Relaxed point defects in ScAlHf2N2 (P63/mmc)

Each is one defect in a periodic cell, named by the atoms that it adds and removes. Nearby atoms may have rearranged, and its site needn't be the most stable one. Unless it was free, the lattice is the bulk crystal's, which may come from another functional.

One N vacancy (Al18Hf36N35Sc18), relaxed in r2SCAN:
107
Lattice="-9.5938 0 0 4.7969 -8.3085 0 0 0 19.2904" pbc="T T T"
Sc 4.797 -8.307 0.001
Sc -3.199 -5.54 0.001
Sc 0 -5.54 0.005
Sc 3.199 -5.54 0.001
Sc -4.797 -2.771 0.002
Sc -1.6 -2.769 0.005
Sc 1.6 -2.769 0.005
Sc -6.397 0.001 0.002
Sc -3.197 0.001 0.002
N -3.197 -7.386 1.33
N 0 -7.383 1.329
N 3.197 -7.386 1.33
N -4.797 -4.615 1.33
N -1.6 -4.616 1.334
N 1.6 -4.616 1.334
N -6.398 -1.847 1.329
N -3.196 -1.847 1.329
N 0 -1.846 1.334
Hf -4.797 -6.462 2.536
Hf -1.599 -6.463 2.542
Hf 1.599 -6.463 2.542
Hf -6.395 -3.692 2.542
Hf -3.199 -3.692 2.542
Hf 0 -3.693 2.537
Hf -7.994 -0.923 2.542
Hf -4.797 -0.923 2.53
Hf -1.6 -0.923 2.542
Al -4.797 -8.297 4.822
Al -6.386 -5.545 4.822
Al -3.208 -5.545 4.822
Al 0 -5.539 4.82
Al -4.797 -2.75 4.818
Al -1.599 -2.769 4.82
Al 1.599 -2.769 4.82
Al -6.379 -0.01 4.818
Al -3.215 -0.01 4.818
Hf -4.797 -6.462 7.125
Hf -1.589 -6.471 7.089
Hf 1.589 -6.471 7.089
Hf -6.393 -3.68 7.089
Hf -3.201 -3.68 7.089
Hf 0 -3.693 7.104
Hf -7.982 -0.927 7.089
Hf -4.797 -0.923 7.118
Hf -1.612 -0.927 7.089
N -3.204 -7.382 8.329
N 0 -7.385 8.318
N 3.204 -7.382 8.329
N -4.797 -4.623 8.329
N -1.605 -4.619 8.321
N 1.605 -4.619 8.321
N -6.396 -1.847 8.318
N -3.197 -1.847 8.318
N 0 -1.84 8.321
Sc -1.607 -8.304 9.649
Sc 1.607 -8.304 9.649
Sc -3.143 -5.508 9.596
Sc 0 -5.544 9.64
Sc 3.143 -5.508 9.596
Sc -7.99 -2.767 9.64
Sc -4.797 -2.779 9.649
Sc -1.604 -2.767 9.64
Sc 0 -0.063 9.596
N -1.596 -6.46 10.968
N 1.596 -6.46 10.968
N -6.4 -3.691 10.968
N -3.194 -3.691 10.968
N 0 -3.693 10.98
N -7.996 -0.927 10.968
N -4.797 -0.923 10.985
N -1.598 -0.927 10.968
Hf -3.173 -7.399 12.224
Hf 0 -7.394 12.193
Hf 3.173 -7.399 12.224
Hf -4.797 -4.588 12.224
Hf -1.619 -4.627 12.167
Hf 1.619 -4.627 12.167
Hf -6.388 -1.842 12.193
Hf -3.206 -1.842 12.193
Hf 0 -1.824 12.167
Al -1.62 -8.296 14.474
Al 1.62 -8.296 14.474
Al -3.194 -5.536 14.48
Al 0 -5.537 14.468
Al 3.194 -5.536 14.48
Al -4.797 -2.794 14.474
Al -1.598 -2.77 14.468
Al 1.598 -2.77 14.468
Al 0 -0.005 14.48
Hf -3.198 -7.385 16.748
Hf 3.198 -7.385 16.748
Hf -4.797 -4.616 16.748
Hf 0 -7.382 16.755
Hf -1.599 -4.616 16.763
Hf 1.599 -4.616 16.763
Hf -6.399 -1.848 16.755
Hf -3.195 -1.848 16.755
Hf 0 -1.846 16.763
N -4.797 -6.462 17.965
N -1.599 -6.463 17.968
N 1.599 -6.463 17.968
N -6.395 -3.692 17.968
N -3.199 -3.692 17.968
N 0 -3.693 17.966
N -7.994 -0.923 17.968
N -4.797 -0.923 17.956
N -1.6 -0.923 17.968
